Relaxed crystal structures

Be3B13N15 (R3m), relaxed in r2SCAN:
{"group": "R3m", "cell": {"a": 10.335, "c": 6.404}, "sites": [["Be", "9b", 0.0993, -0.0993, -0.1017], ["B", "3a", 0, 0, 0.3009], ["B", "9b", -0.0827, 0.0827, -0.4155], ["B", "9b", -0.1676, 0.1676, -0.0851], ["B", "18c", -0.2534, -0.2507, 0.2472], ["N", "9b", -0.0825, 0.0825, 0.3249], ["N", "9b", 0.0815, -0.0815, -0.3484], ["N", "18c", 0.2582, 0.0055, 0.0052], ["N", "9b", 0.1675, -0.1675, 0.3292]]}

Al2W3N6 (P6322), relaxed in r2SCAN:
{"group": "P6_322", "cell": {"a": 4.93, "c": 10.144}, "sites": [["Al", "2b", 0, 0, 0.25], ["Al", "2c", "1/3", "2/3", 0.25], ["W", "6g", 0.3379, 0, 0], ["N", "12i", 0.668, -0.0139, 0.1301]]}

Al3TaW3N8 (P63/mmc), relaxed in r2SCAN:
{"group": "P6_3/mmc", "cell": {"a": 5.725, "c": 10.141}, "sites": [["Al", "6g", 0.5, 0, 0], ["Ta", "2c", "1/3", "2/3", 0.25], ["W", "6h", 0.8367, 0.6734, 0.25], ["N", "12k", 0.1707, 0.3414, 0.1181], ["N", "4f", "2/3", "1/3", 0.1144]]}

Al3TaW3N8 (Cmcm), relaxed in r2SCAN:
{"group": "Cmcm", "cell": {"a": 5.745, "b": 9.897, "c": 10.154}, "sites": [["Al", "4b", 0, 0.5, 0], ["Al", "8d", 0.25, 0.25, 0], ["Ta", "4c", 0, 0.8361, 0.25], ["W", "4c", 0, 0.3326, 0.25], ["W", "8g", 0.2443, 0.0818, 0.25], ["N", "8f", 0, 0.1722, 0.1199], ["N", "16h", 0.2614, 0.9139, 0.1183], ["N", "8f", 0, 0.6652, 0.1131]]}

MgAl2Ta2WN6 (Cmcm), relaxed in r2SCAN:
{"group": "Cmcm", "cell": {"a": 8.759, "b": 5.055, "c": 10.282}, "sites": [["Mg", "4a", 0, 0, 0], ["Al", "8e", 0.3337, 0, 0], ["W", "4c", 0, 0.3311, 0.25], ["Ta", "8g", 0.1653, 0.8367, 0.25], ["N", "8f", 0, 0.652, 0.1154], ["N", "16h", 0.1724, 0.1758, 0.1155]]}

Ta2WSi2N6 (Cmcm), relaxed in r2SCAN:
{"group": "Cmcm", "cell": {"a": 8.572, "b": 4.962, "c": 9.98}, "sites": [["Si", "8e", 0.3335, 0, 0], ["W", "4c", 0, 0.3239, 0.25], ["Ta", "8g", 0.1607, 0.8448, 0.25], ["N", "8f", 0, 0.6331, 0.1096], ["N", "16h", 0.1819, 0.1893, 0.1095]]}

LiAl2TaW2N6 (Cmcm), relaxed in r2SCAN:
{"group": "Cmcm", "cell": {"a": 8.651, "b": 4.989, "c": 10.176}, "sites": [["Li", "4a", 0, 0, 0], ["Al", "8e", 0.3334, 0, 0], ["Ta", "4c", 0, 0.3265, 0.25], ["W", "8g", 0.1635, 0.8344, 0.25], ["N", "8f", 0, 0.6543, 0.1176], ["N", "16h", 0.1758, 0.1715, 0.1175]]}

LiAl2TaW2N6 (C2221), relaxed in r2SCAN:
{"group": "C222_1", "cell": {"a": 4.99, "b": 8.641, "c": 10.184}, "sites": [["Li", "4b", 0, 0.6669, 0.25], ["Al", "4b", 0, -0.001, 0.25], ["Al", "4b", 0, 0.3325, 0.25], ["Ta", "4a", 0.3372, 0, 0], ["W", "8c", 0.8328, 0.1684, 0], ["N", "8c", 0.6776, 0.9936, 0.1328], ["N", "8c", 0.1529, 0.1675, 0.1326], ["N", "8c", 0.1713, 0.8379, 0.1323]]}

LiAl2TaW2N6 (Cmc21), relaxed in r2SCAN:
{"group": "Cmc2_1", "cell": {"a": 8.852, "b": 5.117, "c": 10.74}, "sites": [["Ta", "4a", 0, 0.0046, 0], ["W", "8b", 0.3375, 0.0059, 0.0032], ["N", "4a", 0, 0.3254, 0.1367], ["N", "8b", 0.175, 0.8454, 0.1341], ["N", "4a", 0, 0.3408, 0.8939], ["N", "8b", 0.1706, 0.8366, 0.8872], ["Li", "4a", 0, 0.6741, 0.2226], ["Al", "8b", 0.1669, 0.1705, 0.22]]}
